Relaxed structures from a DFT study of these cases:
- MoOCl4 adsorbed on a full inhibitor layer of acetylacetone (enol) (bound by Hacac → C5H7O2* + ½ H2; 3.3 per nm²) on bare Mo(110)
- the reaction MoOCl4 → MoCl4* + O* at a full inhibitor layer of acetylacetone (enol) (bound by Hacac → C5H7O2* + ½ H2; 3.3 per nm²) on bare Mo(110)
- the reaction MoOCl4 → MoOCl3* + Cl* at a full inhibitor layer of acetylacetone (enol) (bound by Hacac → C5H7O2* + ½ H2; 3.3 per nm²) on bare Mo(110)
- MoOCl4 adsorbed on a full inhibitor layer of acetylacetone (enol) (bound by Hacac → C5H7O2* + ½ H2; 3.3 per nm²), less one molecule per cell, on bare Mo(110)

They can include metastable forms and reference structures, such as a clean host or a free molecule. Learned potentials proposed many of the starting structures, and made any amorphous part.

A slab (C25Cl4H35Mo89O11, net moment 1.6 μB), relaxed in r2SCAN+rVV10 with the first 44 atoms held:
164
Lattice="12.9631 0 0 -6.1003 11.8623 0 0 0 27.5" pbc="T T F"
Mo 6.482 0 6
Mo 9.15 0.539 6
Mo 11.819 1.078 6
Mo 1.525 1.618 6
Mo 4.194 2.157 6
Mo 6.863 2.696 6
Mo 9.532 3.235 6
Mo -0.762 3.774 6
Mo 1.906 4.314 6
Mo 4.575 4.853 6
Mo 7.244 5.392 6
Mo -3.05 5.931 6
Mo -0.381 6.47 6
Mo 2.288 7.01 6
Mo 4.957 7.549 6
Mo 7.625 8.088 6
Mo -2.669 8.627 6
Mo 0 9.166 6
Mo 2.669 9.706 6
Mo 5.338 10.245 6
Mo -4.957 10.784 6
Mo -2.288 11.323 6
Mo 0 0 8.223
Mo 2.669 0.539 8.223
Mo 5.338 1.078 8.223
Mo 8.007 1.618 8.223
Mo 10.676 2.157 8.223
Mo 0.381 2.696 8.223
Mo 3.05 3.235 8.223
Mo 5.719 3.774 8.223
Mo 8.388 4.314 8.223
Mo -1.906 4.853 8.223
Mo 0.763 5.392 8.223
Mo 3.431 5.931 8.223
Mo 6.1 6.47 8.223
Mo 8.769 7.01 8.223
Mo -1.525 7.549 8.223
Mo 1.144 8.088 8.223
Mo 3.813 8.627 8.223
Mo 6.482 9.166 8.223
Mo -3.813 9.706 8.223
Mo -1.144 10.245 8.223
Mo 1.525 10.784 8.223
Mo 4.194 11.323 8.223
Mo 9.151 0.517 10.418
Mo 11.793 1.066 10.413
Mo 6.871 2.676 10.408
Mo 9.531 3.273 10.449
Mo 1.904 4.326 10.425
Mo 7.269 5.399 10.427
Mo -3.029 5.942 10.45
Mo 7.641 8.08 10.37
Mo -2.69 8.651 10.4
Mo -2.281 11.312 10.433
Mo 1.553 1.608 10.466
Mo 4.214 2.144 10.513
Mo -0.746 3.787 10.453
Mo 4.571 4.851 10.516
Mo -0.371 6.484 10.477
Mo 4.959 7.543 10.461
Mo 0.004 9.175 10.472
Mo 2.665 9.689 10.522
Mo 5.353 10.238 10.458
Mo -4.957 10.796 10.497
Mo 0.381 11.854 10.47
Mo 2.268 6.997 10.552
Mo 0.351 2.661 12.473
Mo -1.563 7.694 12.526
Mo 12.878 0.109 12.63
Mo 5.248 1.101 12.621
Mo 8.04 1.615 12.604
Mo 10.662 2.174 12.587
Mo 8.386 4.305 12.597
Mo 6.194 6.553 12.631
Mo 8.797 6.962 12.62
Mo 6.484 9.087 12.586
Mo -3.832 9.762 12.631
Mo -1.13 10.289 12.635
Mo 1.496 10.832 12.615
Mo 5.921 3.77 12.674
Mo 3.576 5.846 12.67
Mo 3.809 8.666 12.655
Mo 4.183 11.313 12.684
Mo 2.62 0.499 12.756
Mo 2.969 3.291 12.761
Mo -1.758 4.903 12.793
Mo 0.767 5.426 12.817
Mo 1.099 8.038 12.8
O 8.751 0.045 14.128
O 9.567 5.548 14.072
O 5.445 2.425 14.235
O 5.659 11.24 14.227
O 1.256 0.373 14.326
O -1.625 3.327 14.25
O 5.003 6.383 14.274
O 0.405 9.877 14.269
O 0.611 6.66 14.436
O 2.659 8.32 14.414
C 7.617 9.822 14.404
Cl 1.256 3.531 14.534
C 5.353 5.018 14.518
C 9.148 2.407 14.566
C 4.044 4.285 14.564
C -3.139 6.848 14.627
C -1.711 7.208 14.613
C 6.125 9.975 14.582
C 8.273 1.247 14.706
C 10.591 2.295 14.749
C 4.172 2.829 14.661
C -0.7 6.115 14.667
C -4.413 10.964 14.66
H 8.678 3.325 14.951
H 7.933 8.975 15.004
H 3.349 4.722 15.287
H -1.49 8.026 15.303
H 6.471 0.524 15.595
C 0.432 9.763 15.585
H -1.363 10.883 15.64
H 12.246 1.375 15.749
H 7.172 5.325 15.652
H 7.962 7.11 15.731
C 2.441 8.315 15.698
C 6.187 4.88 15.771
C 7.382 1.045 15.877
H 4.162 1.1 15.864
C 11.191 1.591 15.916
C 3.786 2.119 15.925
C 9.041 7.084 15.891
C 5.569 9.534 15.901
H 4.482 9.632 15.904
H 6.32 3.827 16.01
C -0.755 5.418 16.013
H 10.667 0.659 16.125
H 2.716 2.099 16.118
H -0.051 4.606 16.148
H 4.163 7.126 16.116
H 5.835 8.499 16.113
C -3.875 10.901 16.064
H -1.755 5.023 16.192
H -3.38 9.953 16.25
H 7.101 2.002 16.311
H -3.62 8.024 16.349
C 1.408 9.062 16.26
C -0.728 10.325 16.327
H -3.201 11.714 16.299
H 7.912 0.463 16.642
H 5.678 5.359 16.619
H 9.263 6.288 16.612
C 3.21 7.384 16.562
H 2.62 6.464 16.659
H 5.96 10.173 16.703
H 11.108 2.244 16.794
H 4.265 2.607 16.782
H -0.546 6.171 16.785
H -1.321 9.529 16.784
H -4.724 10.984 16.75
H -0.402 10.978 17.139
H 1.288 8.989 17.334
H 3.341 7.785 17.567
Cl 2.136 4.399 18.242
Cl 0.801 1.166 18.49
O -1.113 3.863 18.733
Mo 0.374 3.297 19.265
Cl 0.742 3.37 21.517

A slab (C25Cl4H35Mo89O11), relaxed in r2SCAN+rVV10 with the first 44 atoms held:
164
Lattice="12.9631 0 0 -6.1003 11.8623 0 0 0 27.5" pbc="T T F"
Mo 6.482 0 6
Mo 9.15 0.539 6
Mo 11.819 1.078 6
Mo 1.525 1.618 6
Mo 4.194 2.157 6
Mo 6.863 2.696 6
Mo 9.532 3.235 6
Mo -0.762 3.774 6
Mo 1.906 4.314 6
Mo 4.575 4.853 6
Mo 7.244 5.392 6
Mo -3.05 5.931 6
Mo -0.381 6.47 6
Mo 2.288 7.01 6
Mo 4.957 7.549 6
Mo 7.625 8.088 6
Mo -2.669 8.627 6
Mo 0 9.166 6
Mo 2.669 9.706 6
Mo 5.338 10.245 6
Mo -4.957 10.784 6
Mo -2.288 11.323 6
Mo 0 0 8.223
Mo 2.669 0.539 8.223
Mo 5.338 1.078 8.223
Mo 8.007 1.618 8.223
Mo 10.676 2.157 8.223
Mo 0.381 2.696 8.223
Mo 3.05 3.235 8.223
Mo 5.719 3.774 8.223
Mo 8.388 4.314 8.223
Mo -1.906 4.853 8.223
Mo 0.763 5.392 8.223
Mo 3.431 5.931 8.223
Mo 6.1 6.47 8.223
Mo 8.769 7.01 8.223
Mo -1.525 7.549 8.223
Mo 1.144 8.088 8.223
Mo 3.813 8.627 8.223
Mo 6.482 9.166 8.223
Mo -3.813 9.706 8.223
Mo -1.144 10.245 8.223
Mo 1.525 10.784 8.223
Mo 4.194 11.323 8.223
Mo 9.153 0.526 10.428
Mo 11.787 1.069 10.408
Mo 6.865 2.668 10.41
Mo 9.521 3.274 10.446
Mo -0.771 3.77 10.423
Mo 1.913 4.353 10.434
Mo 7.265 5.41 10.436
Mo -3.017 5.935 10.431
Mo -0.363 6.495 10.446
Mo 7.653 8.069 10.4
Mo -2.674 8.641 10.431
Mo -2.28 11.315 10.443
Mo 1.544 1.608 10.451
Mo 4.201 2.149 10.494
Mo 4.588 4.847 10.505
Mo 2.304 7.021 10.506
Mo 4.962 7.535 10.483
Mo 0.001 9.186 10.49
Mo 2.676 9.702 10.524
Mo 5.359 10.24 10.451
Mo -4.948 10.796 10.493
Mo 0.393 11.855 10.477
Mo 0.345 2.644 12.462
Mo 12.884 0.131 12.633
Mo 5.233 1.115 12.595
Mo 8.043 1.65 12.614
Mo 10.66 2.213 12.596
Mo 8.314 4.333 12.576
Mo 0.764 5.334 12.59
Mo -1.478 7.563 12.594
Mo 6.468 9.124 12.576
Mo -3.837 9.776 12.644
Mo -1.112 10.322 12.62
Mo 2.602 0.524 12.74
Mo 2.943 3.255 12.74
Mo 5.867 3.797 12.666
Mo -1.878 4.972 12.738
Mo 6.109 6.515 12.694
Mo 8.785 7.047 12.654
Mo 3.883 8.743 12.7
Mo 1.51 10.851 12.674
Mo 4.185 11.363 12.69
Mo 3.51 5.959 12.755
Mo 1.254 7.979 12.792
O 1.844 6.4 13.886
O 9.37 5.462 14.127
O 8.781 0.071 14.164
O 5.361 2.42 14.21
O -1.694 3.463 14.24
O 5.651 11.336 14.25
O 1.261 0.378 14.335
O -0.443 8.057 14.335
O 5.032 6.371 14.415
O 2.539 8.774 14.407
C 7.572 9.847 14.407
O 0.252 10.513 14.356
Cl 1.126 3.644 14.505
C 3.978 4.29 14.538
C 9.151 2.428 14.583
C 4.075 2.825 14.618
C 5.312 4.979 14.56
C -2.721 7.607 14.586
C 6.061 10.047 14.571
C 8.287 1.27 14.729
C 10.597 2.375 14.743
C 9.099 6.726 14.739
C -1.352 7.063 14.675
C -4.481 10.976 14.746
H 8.669 3.343 14.943
H -2.857 8.599 15.02
H 7.841 8.987 15.016
H 3.267 4.738 15.241
H 7.19 4.692 15.636
H 0.034 5.74 15.645
C 0.229 10.107 15.593
H -1.789 10.689 15.613
H 6.417 0.746 15.679
H 3.935 1.04 15.716
H -0.663 1.507 15.713
C 2.299 8.705 15.705
C 3.647 2.083 15.847
C 6.118 4.655 15.803
C -0.962 6.15 15.795
C 7.403 1.127 15.924
C 11.249 1.718 15.912
H -1.665 5.327 15.913
H 7.263 6.792 15.919
C 5.537 9.652 15.917
H 2.577 2.139 16.03
C 8.342 6.78 16.036
H 3.991 7.464 16.047
H 4.465 9.838 15.965
H 5.875 3.653 16.14
H 5.734 8.605 16.137
H 10.742 0.788 16.162
C 1.23 9.413 16.249
C -4.113 10.969 16.213
H 1.936 6.076 16.268
C -1.021 10.421 16.336
H 7.28 2.1 16.395
H -3.367 11.705 16.483
H 7.88 0.455 16.647
H 5.856 5.351 16.604
H 8.636 7.684 16.572
C 3.116 7.851 16.561
H -3.789 9.986 16.551
H 4.163 2.473 16.733
H 8.616 5.937 16.679
H -0.951 6.733 16.726
H 6.009 10.269 16.691
H 11.188 2.397 16.771
H -5.025 11.229 16.765
H -1.352 9.567 16.928
H -0.878 11.262 17.022
H 1.05 9.248 17.302
H 3.4 8.389 17.484
Cl 1.373 4.235 17.881
Mo 2.265 6.35 17.87
Cl 4.341 6.002 18.728
Cl 0.909 7.572 19.213

A slab (C25Cl4H35Mo89O11, net moment 2 μB), relaxed in r2SCAN+rVV10 with the first 44 atoms held:
164
Lattice="12.9631 0 0 -6.1003 11.8623 0 0 0 27.5" pbc="T T F"
Mo 6.482 0 6
Mo 9.15 0.539 6
Mo 11.819 1.078 6
Mo 1.525 1.618 6
Mo 4.194 2.157 6
Mo 6.863 2.696 6
Mo 9.532 3.235 6
Mo -0.762 3.774 6
Mo 1.906 4.314 6
Mo 4.575 4.853 6
Mo 7.244 5.392 6
Mo -3.05 5.931 6
Mo -0.381 6.47 6
Mo 2.288 7.01 6
Mo 4.957 7.549 6
Mo 7.625 8.088 6
Mo -2.669 8.627 6
Mo 0 9.166 6
Mo 2.669 9.706 6
Mo 5.338 10.245 6
Mo -4.957 10.784 6
Mo -2.288 11.323 6
Mo 0 0 8.223
Mo 2.669 0.539 8.223
Mo 5.338 1.078 8.223
Mo 8.007 1.618 8.223
Mo 10.676 2.157 8.223
Mo 0.381 2.696 8.223
Mo 3.05 3.235 8.223
Mo 5.719 3.774 8.223
Mo 8.388 4.314 8.223
Mo -1.906 4.853 8.223
Mo 0.763 5.392 8.223
Mo 3.431 5.931 8.223
Mo 6.1 6.47 8.223
Mo 8.769 7.01 8.223
Mo -1.525 7.549 8.223
Mo 1.144 8.088 8.223
Mo 3.813 8.627 8.223
Mo 6.482 9.166 8.223
Mo -3.813 9.706 8.223
Mo -1.144 10.245 8.223
Mo 1.525 10.784 8.223
Mo 4.194 11.323 8.223
Mo 9.151 0.524 10.432
Mo 11.789 1.071 10.41
Mo 6.863 2.667 10.416
Mo 9.521 3.275 10.447
Mo -0.768 3.77 10.422
Mo 1.912 4.355 10.436
Mo 7.264 5.409 10.434
Mo -3.021 5.934 10.424
Mo -0.364 6.495 10.435
Mo 7.649 8.071 10.399
Mo -2.679 8.643 10.423
Mo 5.362 10.245 10.449
Mo 1.546 1.61 10.454
Mo 4.2 2.148 10.498
Mo 4.588 4.848 10.506
Mo 2.304 7.025 10.499
Mo 4.964 7.537 10.482
Mo 0.007 9.192 10.49
Mo 2.682 9.709 10.52
Mo -4.947 10.798 10.493
Mo -2.278 11.312 10.453
Mo 0.391 11.853 10.487
Mo 0.349 2.654 12.471
Mo 12.886 0.135 12.636
Mo 5.231 1.105 12.6
Mo 8.046 1.644 12.613
Mo 10.662 2.218 12.594
Mo 8.321 4.336 12.578
Mo 0.759 5.352 12.589
Mo -1.484 7.565 12.562
Mo 6.47 9.135 12.572
Mo -3.839 9.775 12.646
Mo -1.106 10.299 12.635
Mo 2.597 0.531 12.737
Mo 2.942 3.262 12.741
Mo 5.864 3.796 12.659
Mo -1.877 4.978 12.727
Mo 6.108 6.509 12.698
Mo 8.77 7.046 12.651
Mo 3.885 8.755 12.687
Mo 1.522 10.84 12.728
Mo 4.192 11.38 12.693
Mo 3.502 5.98 12.752
Mo 1.24 8.01 12.765
O 1.832 6.444 13.87
O 9.397 5.487 14.127
O 8.794 0.097 14.179
O 5.352 2.429 14.206
O -1.671 3.476 14.23
O 1.256 0.38 14.338
O -0.481 8.195 14.275
O 2.445 8.916 14.345
O 5.651 11.339 14.257
O 5.029 6.396 14.416
C 7.573 9.85 14.408
O 0.181 10.702 14.368
Cl 1.125 3.673 14.508
C 3.987 4.312 14.528
C 9.168 2.46 14.551
C 4.074 2.85 14.621
C 5.318 5.008 14.55
C -2.746 7.669 14.555
C 6.055 10.046 14.567
C 8.297 1.308 14.729
C 10.61 2.4 14.739
C 9.108 6.749 14.737
C -1.361 7.183 14.654
C -4.504 10.986 14.772
H 8.69 3.382 14.902
H -2.913 8.663 14.977
H 7.838 8.991 15.02
H 3.276 4.77 15.225
H 7.213 4.719 15.588
H 0.093 5.953 15.636
C 0.183 10.269 15.615
H 6.438 0.871 15.75
H 3.855 1.066 15.709
H -0.663 1.524 15.721
C 2.228 8.815 15.669
H -1.849 10.781 15.659
C 6.145 4.678 15.776
C -0.938 6.284 15.771
C 11.249 1.74 15.913
C 3.637 2.122 15.854
H -1.578 5.406 15.851
C 5.533 9.634 15.909
C 7.451 1.2 15.955
H 7.296 6.817 15.957
H 3.851 7.501 15.99
H 4.468 9.842 15.973
H 2.58 2.245 16.072
H 5.911 3.672 16.11
H 1.963 5.84 16.112
C 8.377 6.789 16.051
H 5.701 8.576 16.101
H 10.734 0.814 16.162
C 1.175 9.562 16.231
C -4.16 10.99 16.243
H 7.397 2.177 16.433
C -1.054 10.591 16.376
C 3 7.956 16.483
H -3.442 11.751 16.522
H 5.895 5.367 16.585
H 8.695 7.677 16.599
H -3.814 10.018 16.591
H 7.92 0.504 16.658
H 4.203 2.475 16.726
H 8.653 5.929 16.669
H -0.997 6.843 16.713
H 6.028 10.218 16.695
H 11.189 2.422 16.771
H -5.088 11.225 16.777
H -1.337 9.769 17.035
H -0.927 11.485 16.995
H 1.01 9.38 17.284
H 3.219 8.397 17.459
Mo 2.136 6.156 17.732
Cl 1.251 4.041 18.126
Cl 4.247 5.939 18.557
Cl 0.692 7.507 18.887

A slab (C25Cl4H35Mo89O11), relaxed in r2SCAN+rVV10 with the first 44 atoms held:
164
Lattice="12.9631 0 0 -6.1003 11.8623 0 0 0 27.5" pbc="T T F"
Mo 6.482 0 6
Mo 9.15 0.539 6
Mo 11.819 1.078 6
Mo 1.525 1.618 6
Mo 4.194 2.157 6
Mo 6.863 2.696 6
Mo 9.532 3.235 6
Mo -0.762 3.774 6
Mo 1.906 4.314 6
Mo 4.575 4.853 6
Mo 7.244 5.392 6
Mo -3.05 5.931 6
Mo -0.381 6.47 6
Mo 2.288 7.01 6
Mo 4.957 7.549 6
Mo 7.625 8.088 6
Mo -2.669 8.627 6
Mo 0 9.166 6
Mo 2.669 9.706 6
Mo 5.338 10.245 6
Mo -4.957 10.784 6
Mo -2.288 11.323 6
Mo 0 0 8.223
Mo 2.669 0.539 8.223
Mo 5.338 1.078 8.223
Mo 8.007 1.618 8.223
Mo 10.676 2.157 8.223
Mo 0.381 2.696 8.223
Mo 3.05 3.235 8.223
Mo 5.719 3.774 8.223
Mo 8.388 4.314 8.223
Mo -1.906 4.853 8.223
Mo 0.763 5.392 8.223
Mo 3.431 5.931 8.223
Mo 6.1 6.47 8.223
Mo 8.769 7.01 8.223
Mo -1.525 7.549 8.223
Mo 1.144 8.088 8.223
Mo 3.813 8.627 8.223
Mo 6.482 9.166 8.223
Mo -3.813 9.706 8.223
Mo -1.144 10.245 8.223
Mo 1.525 10.784 8.223
Mo 4.194 11.323 8.223
Mo 9.155 0.538 10.447
Mo 11.807 1.084 10.431
Mo 6.866 2.664 10.422
Mo 1.901 4.342 10.432
Mo 7.261 5.394 10.432
Mo -3.029 5.927 10.391
Mo -0.39 6.452 10.427
Mo 4.957 7.543 10.443
Mo 7.638 8.087 10.37
Mo -2.678 8.634 10.425
Mo 5.35 10.256 10.444
Mo 6.49 0.002 10.504
Mo 1.547 1.608 10.473
Mo 4.199 2.14 10.507
Mo 9.546 3.269 10.487
Mo -0.749 3.767 10.469
Mo 4.569 4.854 10.516
Mo 2.291 7.017 10.465
Mo 0.011 9.184 10.5
Mo 2.686 9.724 10.49
Mo -4.964 10.809 10.486
Mo -2.278 11.301 10.454
Mo 12.898 0.113 12.604
Mo 5.247 1.065 12.597
Mo 0.363 2.708 12.556
Mo 8.341 4.337 12.568
Mo 0.827 5.415 12.57
Mo 6.111 6.535 12.637
Mo 8.71 7.039 12.585
Mo -1.473 7.519 12.557
Mo 1.178 7.992 12.586
Mo 3.793 8.674 12.584
Mo 6.432 9.116 12.556
Mo -3.878 9.734 12.642
Mo 2.596 0.509 12.726
Mo 8.124 1.635 12.697
Mo 10.714 2.246 12.688
Mo 2.985 3.248 12.717
Mo 5.909 3.741 12.684
Mo 3.533 5.899 12.702
Mo -1.11 10.264 12.688
Mo 4.168 11.375 12.661
Mo 1.452 10.843 12.831
Mo -1.87 4.916 12.876
O 9.313 5.566 14.075
O 8.743 0.116 14.174
O 5.336 2.381 14.22
O -0.803 8.686 14.179
O 2.25 9.07 14.158
O 5.624 11.274 14.197
O 1.291 0.323 14.318
O 5.11 6.34 14.374
C -3.013 7.873 14.359
C 4.025 4.307 14.513
C 5.376 4.949 14.539
C 7.507 9.822 14.478
C 4.065 2.84 14.621
Cl 1.159 3.917 14.605
C 6.044 10.005 14.557
C -4.436 10.89 14.633
O 0.155 10.973 14.609
O 11.884 2.015 14.669
C 9.478 2.312 14.68
C 8.964 6.829 14.675
C -1.603 7.678 14.675
H -3.331 8.865 14.697
C 8.354 1.376 14.777
O -1.476 4.522 14.802
H 9.155 3.295 15.027
H 7.761 8.952 15.071
H 3.34 4.781 15.22
C 10.741 1.873 15.419
H 3.573 7.261 15.439
C 2.039 8.764 15.439
H 7.241 4.727 15.652
H 4.295 9.629 15.727
H -2.624 11.122 15.746
H 3.445 1.133 15.753
H 6.473 1.266 15.834
C 6.168 4.632 15.789
H 5.533 8.365 15.836
C 5.367 9.44 15.773
C 0.302 10.517 15.81
C 3.6 2.197 15.887
H -0.149 6.684 15.864
C -3.651 10.828 15.919
C 7.535 1.356 16.024
H 1.994 6.723 16.035
H 7.264 6.846 16.045
C 8.351 6.816 16.047
C -1.145 7.107 15.953
C 2.7 7.562 16.012
H 3.883 11.792 15.99
Mo -0.945 3.472 16.149
H 5.977 3.606 16.085
H 2.666 2.617 16.246
C 1.21 9.533 16.214
H -1.816 6.337 16.315
H -3.644 9.825 16.345
C 10.609 0.724 16.387
H 5.002 0.079 16.632
H 11.586 0.323 16.625
H 7.722 2.288 16.559
H 5.849 5.29 16.606
H 8.678 5.926 16.593
H 8.717 7.676 16.612
H -4.106 11.506 16.647
H 7.87 0.547 16.677
H 4.359 2.349 16.665
H -1.106 7.903 16.709
H 5.748 9.915 16.684
C -0.566 11.042 16.914
H 2.99 7.75 17.048
Cl 0.435 1.842 17.203
H -1.285 10.277 17.216
H 10.153 1.1 17.306
H 1.164 9.257 17.26
Cl 10.164 3.82 17.57
Cl 0.183 4.934 17.667
H 0.05 11.255 17.789

A slab (C20Cl4H28Mo89O9), relaxed in r2SCAN+rVV10 with the first 44 atoms held:
150
Lattice="12.9631 0 0 -6.1003 11.8623 0 0 0 27.5" pbc="T T F"
Mo 6.482 0 6
Mo 9.15 0.539 6
Mo 11.819 1.078 6
Mo 1.525 1.618 6
Mo 4.194 2.157 6
Mo 6.863 2.696 6
Mo 9.532 3.235 6
Mo -0.762 3.774 6
Mo 1.906 4.314 6
Mo 4.575 4.853 6
Mo 7.244 5.392 6
Mo -3.05 5.931 6
Mo -0.381 6.47 6
Mo 2.288 7.01 6
Mo 4.957 7.549 6
Mo 7.625 8.088 6
Mo -2.669 8.627 6
Mo 0 9.166 6
Mo 2.669 9.706 6
Mo 5.338 10.245 6
Mo -4.957 10.784 6
Mo -2.288 11.323 6
Mo 0 0 8.223
Mo 2.669 0.539 8.223
Mo 5.338 1.078 8.223
Mo 8.007 1.618 8.223
Mo 10.676 2.157 8.223
Mo 0.381 2.696 8.223
Mo 3.05 3.235 8.223
Mo 5.719 3.774 8.223
Mo 8.388 4.314 8.223
Mo -1.906 4.853 8.223
Mo 0.763 5.392 8.223
Mo 3.431 5.931 8.223
Mo 6.1 6.47 8.223
Mo 8.769 7.01 8.223
Mo -1.525 7.549 8.223
Mo 1.144 8.088 8.223
Mo 3.813 8.627 8.223
Mo 6.482 9.166 8.223
Mo -3.813 9.706 8.223
Mo -1.144 10.245 8.223
Mo 1.525 10.784 8.223
Mo 4.194 11.323 8.223
Mo 9.147 0.497 10.437
Mo 11.817 1.068 10.433
Mo 6.863 2.654 10.416
Mo 9.509 3.263 10.448
Mo 1.905 4.348 10.415
Mo 7.635 8.077 10.391
Mo -2.687 8.636 10.383
Mo -0.002 9.186 10.447
Mo 5.364 10.258 10.43
Mo -2.287 11.321 10.434
Mo 1.548 1.612 10.466
Mo 4.213 2.154 10.502
Mo -0.747 3.772 10.451
Mo 4.587 4.84 10.514
Mo 7.245 5.38 10.463
Mo -3.046 5.93 10.461
Mo -0.379 6.474 10.475
Mo 2.287 7.004 10.473
Mo 4.961 7.535 10.487
Mo 2.672 9.699 10.496
Mo -4.959 10.801 10.498
Mo 0.4 11.853 10.48
Mo 10.706 2.122 12.55
Mo -1.563 7.683 12.547
Mo -0.002 0.05 12.629
Mo 5.241 1.088 12.611
Mo 0.392 2.794 12.589
Mo 2.91 3.289 12.644
Mo 8.333 4.274 12.59
Mo 6.171 6.552 12.64
Mo 3.8 8.705 12.566
Mo 6.528 9.073 12.641
Mo -3.791 9.729 12.572
Mo -1.146 10.241 12.6
Mo 2.583 0.581 12.724
Mo 8.075 1.624 12.676
Mo 5.867 3.718 12.749
Mo 0.695 5.436 12.709
Mo 8.809 6.943 12.659
Mo 1.095 8.073 12.731
Mo 1.49 10.788 12.743
Mo 4.182 11.321 12.692
Mo -1.76 4.854 12.773
Mo 3.459 5.909 12.757
O 2.767 7.607 13.913
O 9.543 5.387 14.046
O -1.316 3.124 14.135
O 5.817 10.784 14.078
O 8.782 0.111 14.163
O 5.125 2.36 14.277
O 5.015 6.28 14.259
O 1.407 0.183 14.375
O 0.604 6.621 14.417
C 3.816 4.297 14.521
C 9.403 2.378 14.613
C 3.84 2.836 14.632
C 5.202 4.902 14.552
C -1.745 6.985 14.616
C 7.864 9.657 14.584
C -4.153 10.777 14.605
C 10.831 2.09 14.666
C -0.666 5.961 14.65
C -3.16 6.629 14.69
C 6.419 9.691 14.7
C 8.416 1.325 14.78
Cl 0.045 10.438 14.775
H 9.063 3.338 15.006
H 8.249 8.798 15.113
H 3.105 4.786 15.197
H -1.521 7.861 15.232
Mo 1.565 8.429 15.388
H -0.481 1.046 15.55
H 4.712 8.693 15.549
H -2.318 11.361 15.612
H 6.562 0.853 15.803
H 3.096 1.197 15.842
C 11.448 1.309 15.776
H 0.22 4.324 15.769
H 6.989 4.983 15.779
C 5.709 9.028 15.824
H -2.775 9.693 15.838
C -3.173 10.704 15.75
C 3.247 2.265 15.885
C 5.93 4.739 15.868
C -0.535 5.102 15.891
H 7.981 6.774 15.862
H 10.879 0.397 15.961
C 7.528 1.315 15.977
C 9.063 6.783 15.989
H 2.276 2.731 16.064
H -1.488 4.623 16.118
H 6.272 8.148 16.133
H 5.847 3.713 16.219
H 7.368 2.35 16.275
H -3.605 7.708 16.486
Cl 2.736 10.092 16.479
H 5.468 5.402 16.608
H 11.432 1.912 16.692
H 3.899 2.498 16.735
H -0.25 5.743 16.73
H 9.339 5.964 16.666
Cl 2.729 6.814 16.667
H 5.616 9.703 16.682
H -3.673 10.961 16.693
H 8.023 0.789 16.799
Cl -0.071 8.344 17.075
